Relaxed surfaces of La2NiSi (Pmmn)

Miller indices refer to the conventional cell with roughly a = 4.2 Å, b = 4.7 Å, c = 9.9 Å. A slab's termination, or an adsorbate's site, needn't be the most stable one. Unless it was free, the lattice is the bulk crystal's, which may come from another functional.

A (001) slab (8 La, 4 Ni and 4 Si atoms), relaxed in r2SCAN:
16
Lattice="4.2996 0 0 0 4.7133 0 0 0 32.3645" pbc="T T F"
La 2.15 0 7.862
Si 0 2.357 8.658
Ni 2.15 2.357 9.559
La 0 0 10.675
La 2.15 2.357 12.148
Ni 0 0 13.299
Si 2.15 0 14.159
La 0 2.357 15.014
La 2.15 0 17.351
Si 0 2.357 18.205
Ni 2.15 2.357 19.066
La 0 0 20.216
La 2.15 2.357 21.69
Ni 0 0 22.805
Si 2.15 0 23.706
La 0 2.357 24.502
